Relaxed structures from a DFT study of Be on Al's site in Al2O3 (R-3c)

They can include metastable forms, forms that only their symmetry keeps from distorting, and reference structures, such as a clean host or a free molecule. Many lattices were held, and may come from another functional. Learned potentials proposed many of the starting structures, and made any amorphous part.

A supercell with the defect (31 Al, 1 Be and 48 O atoms, charge +1, net moment 2 μB), relaxed in HSE06:
80
Lattice="4.7596 8.2438 0 9.5191 0 0 4.7596 -2.7479 -8.6642" pbc="T T T"
Al 9.523 0.001 -8.425
Al 14.278 0.007 -8.428
Al 11.89 4.11 -8.434
Al 16.653 4.098 -8.435
O 5.651 -1.389 -7.596
O 10.43 -1.376 -7.584
O 7.877 -0.121 -7.552
O 12.62 -0.095 -7.592
O 10.243 1.485 -7.564
O 15.014 1.484 -7.581
O 8.061 2.748 -7.563
O 12.821 2.739 -7.613
O 10.245 4.006 -7.567
O 15.015 4 -7.61
O 12.596 5.615 -7.622
O 17.358 5.592 -7.549
Al 14.24 5.446 -6.778
Al 7.137 1.39 -6.718
Al 11.9 1.412 -6.739
Al 9.506 5.47 -6.716
Al 7.027 -1.368 -6.319
Al 11.951 -1.272 -6.302
Al 14.28 2.753 -6.263
Al 9.529 2.743 -6.221
O 8.777 -1.364 -5.605
O 15.883 5.455 -5.601
O 13.551 4.259 -5.527
O 4.046 -1.479 -5.426
O 6.403 0.117 -5.42
O 11.167 0.108 -5.401
O 8.603 1.367 -5.388
O 13.356 1.377 -5.421
O 6.41 2.643 -5.399
O 11.19 2.645 -5.403
O 8.796 4.23 -5.391
O 10.996 5.505 -5.404
Al 4.758 0.005 -4.572
Al 12.004 4.161 -4.59
Al 9.547 0.006 -4.518
Al 7.138 4.096 -4.517
Al 7.143 1.36 -4.086
Al 11.913 1.397 -4.091
Al 9.536 5.485 -4.081
O 3.299 0.003 -3.257
O 8.076 -0.022 -3.256
O 12.65 2.878 -3.254
O 7.862 5.379 -3.26
Be 14.278 5.464 -3.306
O 14.985 6.896 -3.277
O 10.251 6.981 -3.252
O 10.256 1.242 -3.233
O 5.494 1.259 -3.247
O 7.858 2.855 -3.232
O 10.47 4.126 -3.241
O 5.667 4.167 -3.217
O 12.698 5.404 -3.225
Al 4.765 2.739 -2.408
Al 9.528 2.754 -2.413
Al 7.144 6.867 -2.422
Al 11.892 6.866 -2.407
Al 4.758 -0.007 -1.93
Al 9.504 0.004 -1.894
Al 7.146 4.122 -1.895
Al 11.896 4.112 -1.922
O 1.639 -0.131 -1.107
O 6.416 -0.119 -1.089
O 4.032 1.487 -1.091
O 8.777 1.481 -1.072
O 10.983 2.733 -1.078
O 6.21 2.75 -1.081
O 4.028 4.012 -1.068
O 8.802 4.003 -1.089
O 6.395 5.603 -1.081
O 11.176 5.603 -1.09
O 8.591 6.864 -1.098
O 13.363 6.866 -1.066
Al 2.381 1.344 -0.281
Al 7.115 1.373 -0.263
Al 9.52 5.494 -0.251
Al 4.756 5.49 -0.192

A supercell with the defect (31 Al, 1 Be and 48 O atoms, charge +1, net moment 2 μB), relaxed in PBEsol:
80
Lattice="4.7596 8.2438 0 9.5191 0 0 4.7596 -2.7479 -8.6642" pbc="T T T"
Al 9.537 0 -8.43
Al 14.28 0 -8.423
Al 11.893 4.127 -8.431
Al 16.655 4.109 -8.429
O 5.671 -1.385 -7.585
O 10.451 -1.371 -7.606
O 7.876 -0.107 -7.585
O 12.626 -0.101 -7.585
O 10.244 1.485 -7.564
O 15.022 1.481 -7.583
O 12.817 2.744 -7.591
O 8.064 2.752 -7.564
O 10.251 4.005 -7.564
O 15.008 3.995 -7.61
O 12.616 5.615 -7.609
O 17.391 5.602 -7.593
Al 7.153 1.385 -6.721
Al 11.891 1.381 -6.724
Al 9.514 5.48 -6.724
Al 14.28 5.49 -6.729
Al 7.08 -1.386 -6.286
Al 11.917 -1.328 -6.282
Al 14.304 2.717 -6.282
Al 9.523 2.749 -6.221
O 8.784 -1.398 -5.578
O 13.492 4.207 -5.564
O 15.799 5.463 -5.566
O 4.036 -1.487 -5.421
O 6.409 0.116 -5.421
O 11.168 0.106 -5.4
O 8.596 1.368 -5.396
O 13.356 1.373 -5.422
O 6.406 2.644 -5.399
O 11.18 2.64 -5.396
O 8.783 4.238 -5.396
O 10.984 5.496 -5.399
Al 4.757 0.001 -4.574
Al 9.522 -0.047 -4.553
Al 11.954 4.15 -4.559
Al 7.092 4.152 -4.554
Al 7.147 1.374 -4.08
Al 11.896 1.383 -4.083
Al 9.516 5.488 -4.083
Be 14.284 5.49 -3.352
O 3.301 0.004 -3.253
O 8.067 -0.016 -3.255
O 5.491 1.261 -3.252
O 12.64 2.874 -3.252
O 7.854 5.387 -3.254
O 10.247 6.981 -3.254
O 10.245 1.24 -3.239
O 7.852 2.873 -3.239
O 10.464 4.129 -3.238
O 5.647 4.171 -3.227
O 12.697 5.396 -3.237
O 14.984 6.918 -3.242
Al 4.764 2.741 -2.414
Al 9.52 2.748 -2.418
Al 7.144 6.874 -2.416
Al 11.894 6.869 -2.414
Al 4.761 -0.001 -1.927
Al 9.512 0.005 -1.91
Al 7.148 4.127 -1.91
Al 11.899 4.111 -1.912
O 1.646 -0.123 -1.096
O 6.418 -0.118 -1.093
O 4.035 1.492 -1.093
O 8.786 1.49 -1.08
O 10.982 2.738 -1.074
O 6.216 2.755 -1.091
O 4.031 4.015 -1.068
O 8.801 4.014 -1.08
O 6.405 5.606 -1.071
O 11.183 5.606 -1.095
O 8.592 6.868 -1.094
O 13.364 6.865 -1.071
Al 2.385 1.352 -0.266
Al 7.128 1.376 -0.261
Al 9.534 5.508 -0.264
Al 4.761 5.496 -0.196

A supercell with the defect (31 Al, 1 Be and 48 O atoms, charge +1, net moment 2 μB), relaxed in RPBE:
80
Lattice="4.7596 8.2438 0 9.5191 0 0 4.7596 -2.7479 -8.6642" pbc="T T T"
Al 9.537 0 -8.431
Al 14.28 0 -8.423
Al 11.893 4.127 -8.431
Al 16.655 4.109 -8.43
O 5.667 -1.385 -7.585
O 10.446 -1.372 -7.606
O 7.88 -0.104 -7.582
O 12.628 -0.097 -7.585
O 10.246 1.482 -7.564
O 15.025 1.478 -7.583
O 12.813 2.745 -7.59
O 8.06 2.752 -7.565
O 10.254 4.009 -7.564
O 15.01 3.999 -7.609
O 12.618 5.611 -7.609
O 17.392 5.598 -7.591
Al 7.152 1.385 -6.719
Al 11.891 1.382 -6.724
Al 9.513 5.479 -6.724
Al 14.28 5.489 -6.731
Al 7.077 -1.386 -6.286
Al 11.917 -1.326 -6.282
Al 14.305 2.716 -6.282
Al 9.523 2.749 -6.221
O 8.781 -1.397 -5.573
O 13.495 4.206 -5.558
O 15.8 5.466 -5.56
O 4.033 -1.484 -5.421
O 6.407 0.112 -5.421
O 11.165 0.103 -5.401
O 8.601 1.368 -5.395
O 13.36 1.373 -5.421
O 6.404 2.647 -5.399
O 11.178 2.644 -5.395
O 8.781 4.234 -5.396
O 10.989 5.495 -5.399
Al 4.758 0.001 -4.574
Al 9.523 -0.044 -4.551
Al 7.092 4.151 -4.553
Al 11.953 4.15 -4.558
Al 7.147 1.374 -4.08
Al 11.897 1.384 -4.084
Al 9.516 5.487 -4.083
O 3.297 0.004 -3.254
O 8.064 -0.016 -3.255
O 5.494 1.264 -3.252
O 12.642 2.872 -3.253
O 7.856 5.39 -3.254
Be 14.284 5.489 -3.348
O 10.249 6.977 -3.254
O 10.248 1.244 -3.238
O 7.855 2.869 -3.238
O 10.46 4.129 -3.238
O 5.641 4.17 -3.234
O 12.701 5.402 -3.245
O 14.987 6.913 -3.249
Al 4.765 2.742 -2.415
Al 9.52 2.748 -2.418
Al 7.143 6.874 -2.417
Al 11.894 6.868 -2.416
Al 4.761 -0.001 -1.927
Al 9.512 0.005 -1.91
Al 7.148 4.127 -1.91
Al 11.899 4.11 -1.912
O 1.643 -0.121 -1.097
O 6.416 -0.115 -1.094
O 4.032 1.489 -1.093
O 8.783 1.486 -1.079
O 10.986 2.738 -1.074
O 6.22 2.755 -1.091
O 4.029 4.019 -1.069
O 8.799 4.018 -1.08
O 6.402 5.602 -1.072
O 11.182 5.602 -1.096
O 8.596 6.868 -1.094
O 13.369 6.865 -1.072
Al 2.385 1.35 -0.267
Al 7.127 1.376 -0.261
Al 9.534 5.508 -0.264
Al 4.761 5.496 -0.195

A supercell with the defect (31 Al, 1 Be and 48 O atoms, charge +1, net moment 2 μB), relaxed in r2SCAN:
80
Lattice="4.7596 8.2438 0 9.5191 0 0 4.7596 -2.7479 -8.6642" pbc="T T T"
Al 9.533 0.003 -8.432
Al 14.28 0.003 -8.426
Al 11.894 4.115 -8.432
Al 16.652 4.098 -8.436
O 5.661 -1.388 -7.589
O 10.441 -1.371 -7.598
O 7.883 -0.112 -7.562
O 12.624 -0.099 -7.587
O 10.246 1.485 -7.564
O 15.019 1.48 -7.581
O 8.061 2.749 -7.563
O 12.82 2.74 -7.603
O 10.249 4.008 -7.565
O 15.011 3.998 -7.613
O 12.607 5.614 -7.618
O 17.375 5.591 -7.569
Al 14.264 5.468 -6.755
Al 7.141 1.391 -6.713
Al 11.898 1.399 -6.732
Al 9.514 5.474 -6.714
Al 7.052 -1.378 -6.304
Al 11.933 -1.295 -6.291
Al 14.289 2.739 -6.276
Al 9.527 2.746 -6.222
O 8.781 -1.372 -5.603
O 15.847 5.454 -5.598
O 13.527 4.242 -5.54
O 4.04 -1.482 -5.424
O 6.406 0.115 -5.421
O 11.166 0.108 -5.401
O 8.6 1.37 -5.391
O 13.358 1.377 -5.421
O 6.405 2.644 -5.4
O 11.186 2.645 -5.4
O 8.791 4.233 -5.393
O 10.993 5.501 -5.4
Al 4.758 0.004 -4.572
Al 11.982 4.158 -4.571
Al 9.535 -0.018 -4.535
Al 7.113 4.125 -4.538
Al 7.144 1.368 -4.084
Al 11.905 1.391 -4.09
Al 9.526 5.486 -4.081
O 3.299 0.004 -3.256
O 8.07 -0.02 -3.256
O 12.646 2.876 -3.252
O 7.858 5.384 -3.259
Be 14.28 5.474 -3.318
O 14.984 6.905 -3.262
O 10.249 6.98 -3.252
O 10.251 1.243 -3.235
O 5.494 1.261 -3.249
O 7.856 2.863 -3.236
O 10.466 4.128 -3.238
O 5.657 4.168 -3.22
O 12.697 5.403 -3.228
Al 4.764 2.738 -2.41
Al 9.523 2.752 -2.414
Al 7.145 6.87 -2.417
Al 11.891 6.868 -2.409
Al 4.759 -0.005 -1.931
Al 9.507 0.004 -1.904
Al 7.147 4.124 -1.906
Al 11.896 4.111 -1.917
O 1.641 -0.129 -1.103
O 6.416 -0.117 -1.091
O 4.032 1.488 -1.092
O 8.78 1.481 -1.072
O 10.986 2.734 -1.072
O 6.214 2.753 -1.086
O 4.028 4.015 -1.066
O 8.801 4.006 -1.087
O 6.399 5.603 -1.077
O 11.177 5.602 -1.092
O 8.592 6.865 -1.097
O 13.364 6.866 -1.067
Al 2.383 1.341 -0.273
Al 7.119 1.377 -0.261
Al 9.523 5.498 -0.255
Al 4.759 5.494 -0.19
